Relaxed structures: amorphous La47Ti30Hf15Si8 oxide

A learned potential made each cell by melting and quenching, and DFT then relaxed it at 0 K.

A cell of the glass, with its volume free (Hf5La16O62Si3Ti11), relaxed in r2SCAN+rVV10:
97
Lattice="11.1374 0 0 0 11.1374 0 0 0 11.1374" pbc="T T T"
O 7.19 6.234 0.023
O 0.599 9.895 0.011
Hf 10.08 4.4 0.531
O 2.563 1.634 0.603
O 0.541 5.573 0.63
O 5.661 4.364 0.72
La 9.411 10.072 0.66
Ti 3.341 0.052 0.931
O 8.073 3.761 1
O 9.51 1.24 1.133
O 5.011 6.804 1.435
O 5.701 9.309 1.591
O 9.276 5.92 1.828
O 4.727 0.632 1.903
O 1.535 7.602 1.936
Hf 7.12 5.474 2.047
O 2.839 4.342 2.059
La 0.67 1.447 2.211
Ti 11.033 6.572 2.22
O 2.372 10.336 2.229
Hf 8.591 2.376 2.396
O 10.449 3.432 2.366
Si 5.489 7.942 2.496
O 8.015 10.297 2.64
Ti 6.368 11.007 2.578
La 4.504 2.993 2.674
O 10.315 8.217 2.686
O 10.888 10.622 2.683
Ti 0.895 9.216 2.788
O 6.797 1.678 2.992
O 6.99 7.397 2.962
O 5.622 5.082 3.509
O 2.739 1.643 3.614
O 7.976 4.26 3.571
O 0.441 5.813 3.736
La 2.952 5.987 3.736
O 4.422 8.119 3.692
O 9.397 1.762 4.165
La 8.62 8.704 4.326
O 5.859 10.719 4.277
La 3.477 10.46 4.442
O 1.518 9.032 4.455
La 10.186 4.194 4.803
O 3.6 3.765 4.926
O 0.694 1.054 4.964
Ti 6.684 4.907 5.067
Ti 2.349 2.431 5.249
Si 10.281 0.993 5.372
La 7.28 1.082 5.543
O 9.378 10.776 5.558
O 8.33 5.82 5.69
O 6.488 3.275 5.841
O 1.098 3.699 5.871
O 5.563 5.783 6.221
O 2.369 6.181 6.175
O 9.989 7.787 6.195
O 7.181 8.916 6.203
O 3.4 1.439 6.362
O 9.886 2.059 6.548
O 3.626 9.465 6.567
Si 9.333 6.45 6.845
La 1.303 8.369 6.794
O 10.435 5.256 7.025
La 5.392 8.01 7.131
La 4.558 3.81 7.317
Ti 1.355 5.179 7.302
O 7.695 0.653 7.749
O 10.968 9.867 7.718
La 8.746 9.611 7.859
O 8.529 6.973 8.181
La 3.478 0.026 8.315
O 2.433 4.117 8.339
O 1.064 6.601 8.45
O 5.795 10.216 8.676
O 5.107 1.828 8.824
La 10.017 2.109 8.875
O 2.001 9.338 8.904
O 1.241 0.937 8.96
Ti 6.629 0.934 9.234
O 5.583 4.942 9.263
Ti 0.513 10.504 9.351
O 7.717 2.447 9.624
O 9.798 11.073 9.637
O 5.182 7.684 9.715
O 9.006 4.941 9.963
Ti 8.624 6.984 10.092
O 7.805 8.709 10.199
Hf 7.102 4.175 10.343
Hf 5.877 9.435 10.543
O 3.25 5.974 10.597
La 1.507 7.653 10.559
O 0.068 3.102 10.671
Ti 4.993 6.143 10.732
O 10.135 7.601 10.696
O 3.952 10.262 10.654
O 6.816 0.09 10.913
La 2.249 3.883 10.871

A cell of the glass, with its volume free (Hf5La18O65Si3Ti11), relaxed in r2SCAN+rVV10:
102
Lattice="11.3297 0 0 0 11.3297 0 0 0 11.3297" pbc="T T T"
La 10.46 0.45 0.208
O 0.852 4.912 0.239
O 1.954 2.211 0.281
Ti 4.894 5.816 0.309
O 8.729 5.432 0.572
O 10.209 2.953 0.735
O 6.395 7.116 0.725
O 10.953 9.427 0.745
Si 4.157 9.982 0.802
La 4.196 2.357 1.023
O 6.295 1.228 1.121
O 5.812 4.402 1.057
O 3.436 0.048 1.15
O 3.121 8.849 1.322
Hf 0.7 3.243 1.404
La 7.849 3.202 1.368
La 1.679 6.994 1.506
O 7.901 9.767 1.492
O 3.731 5.916 1.616
O 8.739 0.95 1.874
Ti 9.606 8.971 1.95
O 5.421 9.866 1.874
Ti 6.689 8.304 2.192
O 0.16 1.37 2.452
Hf 6.898 0.005 2.7
O 8.359 7.614 2.716
O 10.931 7.578 2.852
O 0.94 4.392 3.018
O 3.914 3.155 3.144
O 9.997 10.253 3.095
Ti 9.906 1.306 3.345
O 7.378 4.435 3.38
La 9.411 5.574 3.446
O 5.483 7.612 3.393
O 9.538 3.063 3.499
La 3.191 10.107 3.494
La 5.137 5.108 3.559
O 5.082 0.63 3.68
O 1.937 8.096 3.875
O 6.941 9.601 3.996
O 7.987 0.811 4.28
Si 0.446 7.652 4.29
Hf 4.291 2.053 4.811
Ti 1.404 4.264 4.806
O 0.332 6.111 4.821
O 2.21 2.406 5
O 1.66 10.877 5.064
O 10.482 0.998 5.225
O 2.969 5.227 5.247
La 9.015 9.968 5.17
O 5.664 3.318 5.32
Hf 5.907 8.312 5.304
La 7.932 3.057 5.351
O 11.003 8.476 5.45
O 4.498 9.75 5.489
Ti 0.989 1.111 5.576
O 5.441 6.316 5.578
O 8.636 5.405 5.714
O 0.129 3.799 5.904
O 7.6 8.241 6.409
Ti 3.625 6.331 6.615
O 4.221 1.025 6.661
La 10.569 5.965 6.955
Ti 4.552 10.673 7.119
O 9.87 10.302 7.237
O 0.977 0.726 7.341
O 2.118 7.079 7.344
O 4.842 7.856 7.269
La 0.969 9.448 7.317
La 6.783 5.979 7.507
O 8.867 3.495 7.857
O 4.186 5.247 7.899
La 9.962 1.12 7.971
O 7.398 1.394 7.971
O 3.266 10.033 8.235
O 5.981 10.206 8.228
O 6.256 3.785 8.351
Si 7.562 2.867 8.62
O 2.711 3.137 8.556
O 0.208 4.95 8.619
O 10.713 8.063 8.569
La 8.478 9.069 8.618
Ti 4.397 3.42 8.991
O 8.554 5.991 9.217
Hf 4.821 8.494 9.193
O 6.645 7.668 9.432
La 2.127 1.068 9.473
La 2.141 5.592 9.481
O 11.139 1.798 9.742
O 0.571 10.257 9.675
O 4.642 1.778 9.826
O 8.857 11.058 9.877
La 10.093 4.209 10.123
La 6.608 0.383 10.172
O 7.864 2.701 10.215
O 4.069 7.035 10.308
Ti 11.211 8.67 10.302
O 4.104 4.391 10.514
O 1.2 7.555 10.627
O 4.803 9.943 10.653
Ti 8.038 6.732 10.84
O 9.228 8.074 10.88

A cell of the glass, with its volume free (Hf6La16O62Si3Ti10), relaxed in r2SCAN+rVV10:
97
Lattice="11.0464 0 0 0 11.0464 0 0 0 11.0464" pbc="T T T"
O 7.953 0.122 0.058
O 7.728 8.039 0.059
O 4.535 9.625 0.065
O 3.482 2.534 0.434
Hf 4.197 0.631 0.453
La 4.001 4.714 0.645
O 0.836 9.801 0.754
La 10.16 0.521 0.924
La 10.398 4.445 1
O 8.027 5.539 1.137
O 5.418 6.91 1.146
O 0.644 2.337 1.19
O 0.316 6.698 1.274
La 7.036 9.626 1.618
O 6.111 3.764 1.691
O 8.814 2.464 1.792
O 5.649 0.978 2.005
O 9.314 9.334 1.977
O 3.084 0.084 2.185
Ti 1.925 9.769 2.242
O 2.75 8.158 2.378
O 3.15 5.704 2.65
Ti 1.328 6.498 2.707
Ti 7.291 5.045 2.932
Ti 5.602 2.555 2.987
O 0.649 4.783 3.001
Hf 4.546 7.314 2.977
O 3.908 3.223 3.21
O 10.385 0.719 3.261
O 5.578 8.93 3.321
La 1.264 2.305 3.595
O 5.704 5.736 3.635
Hf 8.841 1.946 3.773
O 8.626 5.753 3.841
O 7.249 3.381 3.896
O 7.81 10.997 3.911
O 0.43 7.31 4.033
O 1.346 10.082 3.952
La 10.144 9.415 4.156
La 4.575 10.822 4.278
Hf 3.741 4.82 4.499
O 10.201 3.057 4.619
O 5.645 1.724 4.68
O 3.623 6.865 4.923
O 2.732 1.129 5.047
La 10.567 5.335 5.171
O 2.085 4.077 5.282
Si 7.64 10.955 5.557
O 8.048 1.483 5.896
O 4.923 4.093 5.945
O 3.488 9.495 5.923
Ti 1.721 10.872 5.965
O 0.253 0.807 6.144
O 8.744 9.871 6.078
Ti 6.355 2.736 6.225
O 6.227 10.445 6.151
Ti 3.576 7.85 6.577
O 10.082 7.295 6.808
O 0.851 9.255 6.789
O 5.317 7.495 6.91
La 2.952 2.793 7.083
O 1.769 6.74 7.133
O 7.338 3.848 7.243
O 10.109 4.45 7.334
O 5.235 1.976 7.41
Si 0.484 7.776 7.377
La 7.693 8.225 7.443
O 2.537 0.391 7.541
La 9.984 2.113 7.678
La 5.641 5.313 8.057
La 4.915 10.84 8.249
O 3.449 4.805 8.549
O 3.468 8.75 8.578
O 1.285 3.358 8.651
O 8.23 1.135 8.78
Ti 9.301 5.052 8.821
O 7.967 6.336 8.948
O 7.031 9.827 8.884
O 0.56 7.871 9.016
Hf 1.701 5.562 9.243
La 1.179 10.227 9.164
O 9.6 9.892 9.483
Si 8.207 10.756 9.522
O 5.606 7.278 9.575
O 0.099 1.191 9.788
O 9.095 3.591 9.86
O 10.632 5.713 9.868
O 2.713 0.594 10.131
O 5.542 1.079 10.119
Ti 4.122 8.071 10.151
O 6.065 4.761 10.294
Hf 1.646 2.389 10.463
O 2.889 6.728 10.454
La 7.172 2.6 10.832
O 1.667 4.444 10.944
Ti 6.826 6.457 10.977
La 10.048 7.998 11.002

A cell of the glass, with its volume free (Hf5La18O65Si3Ti11), relaxed in r2SCAN+rVV10:
102
Lattice="11.2283 0 0 0 11.2283 0 0 0 11.2283" pbc="T T T"
Hf 0.292 0.361 0.193
La 5.57 4.527 0.23
O 0.993 5.312 0.36
O 10.206 9.74 0.369
O 0.766 2.468 0.463
O 8.074 8.248 0.583
La 9.911 3.724 0.732
Si 2.51 5.776 0.759
O 5.292 2.356 0.952
Ti 6.408 7.707 1.076
Ti 9.907 7.911 1.089
O 9.92 0.932 1.334
La 3.095 9.411 1.32
O 2.397 7.209 1.504
O 9.537 6.149 1.552
O 1.633 0.17 1.725
O 7.172 0.443 1.831
O 3.243 4.745 1.833
O 5.394 8.98 1.847
La 2.997 2.238 1.967
O 6.289 6.146 1.956
O 8.159 2.871 2.144
Ti 6.259 2.15 2.538
O 10.75 8.371 2.617
Ti 8.793 0.859 2.912
O 10.776 4.041 2.881
O 5.965 3.828 3.164
O 4.733 1.253 3.309
La 0.585 6.237 3.294
La 8.203 5.099 3.427
O 8.763 10.348 3.453
O 3.008 9.734 3.685
La 0.665 10.85 3.74
La 6.192 10.286 3.81
La 4.596 5.574 3.91
O 1.712 1.996 4.025
O 10.214 1.259 4.148
O 7.383 1.358 4.259
O 7.374 7.453 4.336
O 2.693 6.794 4.374
Hf 0.006 3 4.513
O 9.863 6.291 4.629
La 9.452 8.531 4.844
Ti 3.181 8.415 4.959
O 0.76 8.677 5.028
O 0.775 4.815 5.133
O 9.021 3.604 5.181
O 4.998 8.075 5.26
O 3.898 3.977 5.437
O 5.099 10.971 5.635
La 3.702 1.475 5.658
O 6.283 5.408 5.783
Ti 6.77 7.168 6.042
Hf 7.864 2.192 6.061
O 1.361 11.225 6.058
O 7.493 9.371 6.312
O 5.982 2.425 6.545
O 0.062 2.896 6.61
Ti 1.039 9.531 6.622
O 2.821 8.916 6.689
O 10.272 9.897 6.722
La 9.938 5.136 6.764
O 8.367 6.848 6.947
La 2.013 4.528 7.033
O 8.709 0.757 7.139
Hf 5.187 4.207 7.12
O 3.83 5.867 7.408
La 5.209 9.667 7.443
Ti 8.497 10.133 7.614
La 11.076 1.023 7.787
O 3.674 2.924 7.81
O 8.142 3.584 7.837
O 6.02 7.475 7.942
O 0.798 6.336 8.124
O 3.529 11.219 8.161
O 0.952 9.666 8.512
O 7.121 10.449 8.838
O 9.256 8.815 8.898
O 5.556 4.863 9.04
Hf 4.456 6.702 9.075
O 0.997 3.911 9.323
O 9.885 5.35 9.311
O 3.672 8.605 9.338
Si 8.036 3.175 9.431
La 7.97 6.845 9.37
Ti 2.713 10.159 9.445
La 4.576 1.594 9.572
O 1.417 1.242 9.683
O 6.838 2.092 9.727
Ti 0.295 5.815 9.737
O 10.269 11.138 9.699
Ti 10.817 9.245 9.837
O 9.359 2.369 9.97
Si 1.6 2.776 10.298
O 7.795 4.428 10.503
O 3.421 5.864 10.638
O 10.87 7.483 10.644
O 5.885 7.07 10.673
O 3.127 2.993 10.776
O 1.345 9.87 10.84
O 3.733 10.959 10.791
La 8.125 0.219 10.85

A cell of the glass, with its volume free (Hf6La16O62Si2Ti11), relaxed in r2SCAN+rVV10:
97
Lattice="10.9845 0 0 0 10.9845 0 0 0 10.9845" pbc="T T T"
La 6.855 7.911 0.097
O 9.198 1.059 0.201
O 3.698 1.517 0.345
La 10.813 2.732 0.254
O 0.206 9.722 0.401
Hf 2.756 7.018 0.737
O 4.482 8.182 0.889
O 5.88 10.5 0.876
O 1.06 5.76 0.983
La 3.312 3.632 1.176
La 7.532 4.175 1.569
O 6.545 1.862 1.758
O 9.492 6.476 1.85
O 1.349 0.482 1.998
La 8.124 10.944 2.033
O 1.599 8.209 2.062
Ti 5.122 9.291 2.228
Ti 0.518 9.683 2.272
O 9.866 3.559 2.387
O 3.442 6.043 2.402
O 7.019 8.918 2.395
O 6.657 6.169 2.458
O 3.634 10.164 2.735
O 1.283 3.615 2.789
O 4.957 4.119 2.832
Hf 10.946 5.341 2.781
O 9.827 9.284 2.928
O 3.648 1.937 3.213
Ti 5.024 6.024 3.267
Ti 2.49 0.533 3.564
O 4.964 7.936 3.612
O 9.717 1.003 3.686
Hf 5.684 2.318 3.657
Ti 10.775 2.447 3.845
La 8.253 7.467 3.832
O 7.331 3.419 3.9
O 1.161 9.936 4.022
O 1.297 5.998 4.234
O 6.304 0.437 4.258
O 9.552 5.573 4.394
La 2.75 8.169 4.411
O 1.377 1.71 4.627
La 2.8 3.879 4.699
O 4.331 5.837 5.08
O 3.181 10.67 5.238
La 10.197 10.174 5.27
O 10.366 3.233 5.423
O 4.972 2.93 5.467
O 7.781 9.717 5.596
Si 6.758 10.934 5.722
O 9.672 7.952 5.845
La 8.094 4.008 5.931
La 0.074 6.097 6.2
O 6.91 6.611 6.208
O 7.43 1.288 6.532
O 1.423 8.428 6.485
Ti 5.122 6.616 6.581
O 4.364 8.234 6.648
O 5.577 10.621 6.81
Ti 2.235 10.712 6.765
O 0.477 0.134 6.896
O 1.92 4.287 6.877
O 2.715 1.315 7.442
La 4.919 1.994 7.528
La 0.519 2.372 7.592
O 9.243 5.279 7.612
La 8.286 8.219 7.622
Si 8.057 1.254 8.124
O 9.147 2.426 8.078
O 4.468 5.794 8.086
Ti 4.825 9.536 8.137
O 6.739 4.212 8.315
Ti 1.381 8.286 8.348
O 2.799 9.665 8.297
O 8.71 10.752 8.298
O 1.21 6.462 8.438
Hf 2.536 4.888 8.72
O 6.09 8.484 8.804
O 10.689 8.858 8.793
O 3.995 3.444 8.972
O 6.825 1.48 9.157
Ti 8.287 5.08 9.198
O 4.703 10.924 9.382
O 1.259 3.674 9.614
Ti 5.402 4.665 9.565
O 8.625 6.897 9.557
O 0.569 0.878 9.758
Hf 9.939 10.586 10.009
O 2.021 8.159 10.23
O 9.131 4.242 10.539
O 3.578 5.516 10.548
O 6.7 5.629 10.476
La 2.459 10.683 10.659
Hf 5.62 1.268 10.902
La 10.501 7.354 10.945
O 8.666 9.295 10.942
O 5.591 3.408 10.966

A cell of the glass, with its volume free (Hf5La18O65Si3Ti11), relaxed in r2SCAN+rVV10:
102
Lattice="11.2939 0 0 0 11.2939 0 0 0 11.2939" pbc="T T T"
Ti 1.613 4.878 0
O 8.385 9.441 0.02
Ti 10.056 2.312 0.089
O 5.486 3.963 0.223
O 10.796 7.876 0.338
Hf 6.156 5.898 0.376
Ti 6.708 9.603 0.531
La 1.917 0.843 0.579
O 2.202 6.389 0.603
La 6.882 1.994 1.001
O 8.833 3.393 1.04
O 11.269 4.925 0.956
O 5.739 8.056 1.039
O 2.185 3.517 1.314
O 8.025 6.477 1.264
O 3.425 10.283 1.475
O 11.006 1.688 1.578
La 9.775 10.514 1.686
O 6.66 10.908 1.746
O 5.368 5.542 2.31
O 0.881 10.369 2.325
La 0.385 6.844 2.367
O 9.658 8.202 2.635
Si 2.378 9.786 2.604
Si 8.599 6.979 2.725
O 2.464 8.159 2.716
O 8.542 1.313 2.822
O 2.577 1.513 2.885
Si 2.179 3.076 2.856
O 5.74 2.667 3.094
La 9.767 3.432 3.15
O 9.51 5.755 3.357
La 4.918 0.281 3.545
Ti 5.035 4.234 3.52
La 5.145 7.626 3.566
O 0.81 3.27 3.762
O 3.157 3.998 3.846
O 7.425 7.256 3.812
O 2.796 10.351 4.068
O 9.466 10.472 4.243
O 5.575 9.613 4.414
La 0.764 0.565 4.512
Ti 8.568 0.687 4.492
O 1.225 6.084 4.545
O 6.877 0.731 5.092
O 5.633 4.768 5.118
O 10.032 1.693 5.218
O 8.35 3.582 5.233
La 2.102 8.306 5.304
Hf 1.609 4.397 5.442
O 4.303 1.389 5.519
O 4.154 7.47 5.696
O 0.51 10.04 5.685
La 8.079 5.943 5.792
La 6.15 2.605 6.238
O 1.912 2.256 6.314
O 10.222 6.923 6.387
La 9.854 9.237 6.501
O 11.188 4.298 6.697
La 5.697 9.382 6.689
Hf 9.546 2.959 6.819
O 3.204 10.087 6.798
O 6.571 7.162 7.045
Hf 3.276 0.814 7.07
O 2.265 5.238 7.141
O 7.861 10.114 7.166
O 1.402 7.977 7.512
O 7.916 2.101 7.68
O 8.461 4.578 7.697
La 4.651 6.176 7.799
Hf 0.259 6.334 7.756
O 5.239 0.261 7.941
O 10.577 1.578 7.98
O 1.532 0.021 8.268
Ti 2.471 9.341 8.39
La 1.42 3.163 8.507
O 5.558 3.976 8.494
O 3.955 8.385 8.647
O 3.586 1.939 8.735
O 10.188 10.163 8.752
La 7.928 0.107 8.997
O 10.394 7.411 9.038
Ti 11.292 0.325 9.13
Ti 7.646 3.674 9.147
O 0.579 5.19 9.57
Ti 4.658 0.36 9.75
O 9.358 3.389 9.817
O 6.628 2.146 9.931
O 1.519 8.637 9.939
O 3.271 10.566 9.932
Ti 4.656 3.26 10.041
O 3 4.106 10.119
O 7.43 5.222 10.209
Ti 11.036 8.849 10.187
O 0.452 1.931 10.305
O 4.872 6.488 10.313
O 6.012 10.452 10.326
La 9.641 5.79 10.715
O 0.093 10.668 10.889
O 4.357 1.567 11.146
La 3.58 8.227 11.131
O 8.972 0.92 11.152
